Relaxed surfaces of CaHfB2O6 (R-3)

Miller indices refer to the conventional cell with roughly a = 4.9 Å, c = 16.1 Å. A slab's termination, or an adsorbate's site, needn't be the most stable one. Unless it was free, the lattice is the bulk crystal's, which may come from another functional.

A (01-12) slab (6 B, 3 Ca, 3 Hf and 18 O atoms), relaxed in r2SCAN:
30
Lattice="4.9241 0 0 0 6.0601 0 0 0 26.213" pbc="T T F"
O 1.146 5.185 7.851
B 4.746 5.133 8.133
O 3.914 0.183 8.288
O 4.106 3.953 8.495
Hf 2.504 5.069 9.309
Ca 4.877 1.996 9.393
O 1.92 3.201 10.077
O 0.985 0.056 10.367
O 3.633 5.664 11.029
B 2.464 2.684 11.244
B 0.068 5.566 11.232
O 3.831 2.642 11.381
O 1.656 2.188 12.233
O 0.55 4.926 12.353
Ca 2.462 0.058 13.107
Hf 0 3.088 13.107
O 4.374 1.251 13.86
O 3.268 3.989 13.98
O 1.093 3.535 14.832
B 4.856 0.611 14.981
B 2.46 3.492 14.969
O 1.291 0.513 15.184
O 3.939 0.06 15.846
O 3.004 2.976 16.136
Ca 0.047 4.181 16.82
Hf 2.42 1.108 16.904
O 0.818 2.224 17.718
O 1.01 5.994 17.925
B 0.178 1.044 18.08
O 3.778 0.992 18.362

A (10-14) slab (8 B, 4 Ca, 4 Hf and 24 O atoms), relaxed in r2SCAN:
40
Lattice="4.9241 0 0 0 7.8084 0 0 0 25.6644" pbc="T T F"
O 4.474 7.215 7.716
O 1.023 3.539 7.75
B 0.076 0.468 8.297
O 1.478 0.699 8.333
O 3.673 4.127 8.311
Ca 2.53 6.331 8.391
B 0.113 4.252 8.471
Hf 2.477 2.455 8.639
O 4.214 1.414 9.014
O 0.607 5.12 9.441
O 1.928 2.677 10.531
O 3.289 6.576 10.675
Ca 4.882 1.543 11.332
Hf 0.024 5.509 11.345
O 1.107 7.28 11.325
B 2.489 3.642 11.376
O 3.851 3.722 11.425
B 2.476 7.371 11.451
O 1.674 4.447 12.112
O 3.023 0.475 12.317
O 4.363 5.826 13.348
O 0.788 1.854 13.553
O 3.535 2.579 14.239
B 4.911 6.739 14.213
Hf 2.438 0.793 14.32
B 4.897 2.659 14.289
Ca 2.505 4.758 14.332
O 1.355 6.83 14.34
O 4.097 7.534 14.989
O 0.534 3.624 15.133
O 1.855 1.181 16.223
O 3.172 4.887 16.65
Hf 4.91 3.846 17.026
B 2.349 2.049 17.194
O 0.985 5.602 17.332
Ca 4.857 7.778 17.273
O 3.714 2.174 17.354
B 2.386 5.833 17.367
O 1.439 2.762 17.914
O 2.912 6.894 17.949

A (10-17) slab (24 B, 12 Ca, 12 Hf and 72 O atoms), relaxed in r2SCAN:
120
Lattice="9.8483 0 0 -2.4621 11.2983 0 0 0 27.14" pbc="T T F"
O 1.203 8.456 7.58
O -1.16 8.657 7.619
O 6.201 8.457 7.66
B 0.097 9.143 7.924
Ca 7.512 10.526 7.961
B 5.104 9.075 8.212
O 8.594 5.387 8.269
O 3.888 8.5 8.272
O 4.74 4.172 8.57
O 1.21 5.586 8.643
O 0.109 10.365 8.574
Hf 7.551 7.268 8.7
O 5.355 10.355 8.721
B -0.113 5.904 8.836
Hf 2.329 7.417 8.814
B 4.858 5.403 9.057
O 6.111 5.977 9.253
Ca 7.087 3.772 9.447
O 0.777 0.875 9.485
O 5.767 0.963 9.622
Ca 2.635 3.914 9.642
O 3.761 6.109 9.562
O -0.4 7.017 9.636
O 8.45 1.751 9.891
O 3.532 1.736 10.012
B -0.03 1.872 9.998
B 4.898 1.853 10.158
Hf 2.49 0.007 10.396
O 6.919 8.34 10.352
Hf 7.335 0.046 10.479
O 0.538 2.988 10.574
O 1.985 8.278 10.555
O 5.419 2.906 10.887
B 2.52 9.483 11.008
B 7.412 9.489 10.951
O -1.08 9.643 11.021
O 3.869 9.604 11.085
O 1.66 10.468 11.401
O 6.574 10.468 11.409
O 8.109 4.579 11.49
Ca 4.905 7.44 11.461
O 3.233 4.529 11.83
Ca 0.012 7.655 11.762
O 5.97 5.423 12.127
O 1.082 5.487 12.073
B 7.339 5.55 12.091
O 1.926 0.763 12.265
B 2.445 5.564 12.27
O 6.803 0.79 12.385
Hf -0.062 3.755 12.432
O 7.922 6.67 12.629
Hf 4.935 3.706 12.686
O 3.026 6.67 12.849
B 2.415 1.87 12.902
B 7.37 1.889 12.98
O 8.738 2.042 12.951
O 3.762 2.031 13.155
O 1.53 2.809 13.38
O 5.725 8.4 13.527
Ca -2.447 11.284 13.514
O 6.586 2.836 13.613
Ca 2.447 11.25 13.626
O 0.932 8.427 13.76
O -1.3 9.205 13.985
O 3.572 9.194 14.189
B 4.94 9.347 14.16
B 0.047 9.365 14.238
O -0.564 4.566 14.291
O 4.389 4.565 14.511
Hf 7.375 7.529 14.454
Hf 2.524 7.481 14.708
O 5.507 10.446 14.755
B 0.017 5.672 14.87
O 0.536 10.473 14.875
B 4.971 5.685 15.049
O 6.34 5.813 15.013
O 1.38 5.749 15.067
O -0.771 6.706 15.31
Ca 2.45 3.58 15.378
O 4.201 6.657 15.65
O 0.802 0.767 15.739
O 5.736 0.767 15.731
Ca 7.405 3.795 15.679
O 3.542 1.593 16.119
O 8.441 1.632 16.055
B -0.058 1.753 16.132
B 4.898 1.747 16.189
O 6.891 8.329 16.253
O 0.477 2.957 16.585
O 1.924 8.248 16.566
Hf -0.028 11.229 16.744
Hf 4.976 11.19 16.661
O 5.391 2.895 16.788
B 7.412 9.383 16.982
B 2.492 9.363 17.142
O -1.07 9.5 17.128
O 3.861 9.485 17.249
O 2.862 4.218 17.504
Ca -0.173 7.322 17.498
O 6.543 10.273 17.518
O 8.549 5.127 17.578
Ca 5.224 7.464 17.693
O 1.685 10.361 17.655
O 6.199 5.259 17.887
B 7.453 5.832 18.083
Hf 0.133 3.818 18.326
B 2.576 5.332 18.304
O 6.955 0.881 18.419
Hf 4.76 3.967 18.44
O 1.252 5.65 18.497
O 2.353 0.87 18.566
O 7.57 7.063 18.57
B 7.206 2.161 18.928
O 8.422 2.736 18.868
O 3.717 5.849 18.871
Ca 4.798 0.709 19.179
B 2.365 2.093 19.216
O 3.622 2.579 19.521
O 6.109 2.779 19.48
O 1.26 2.78 19.56
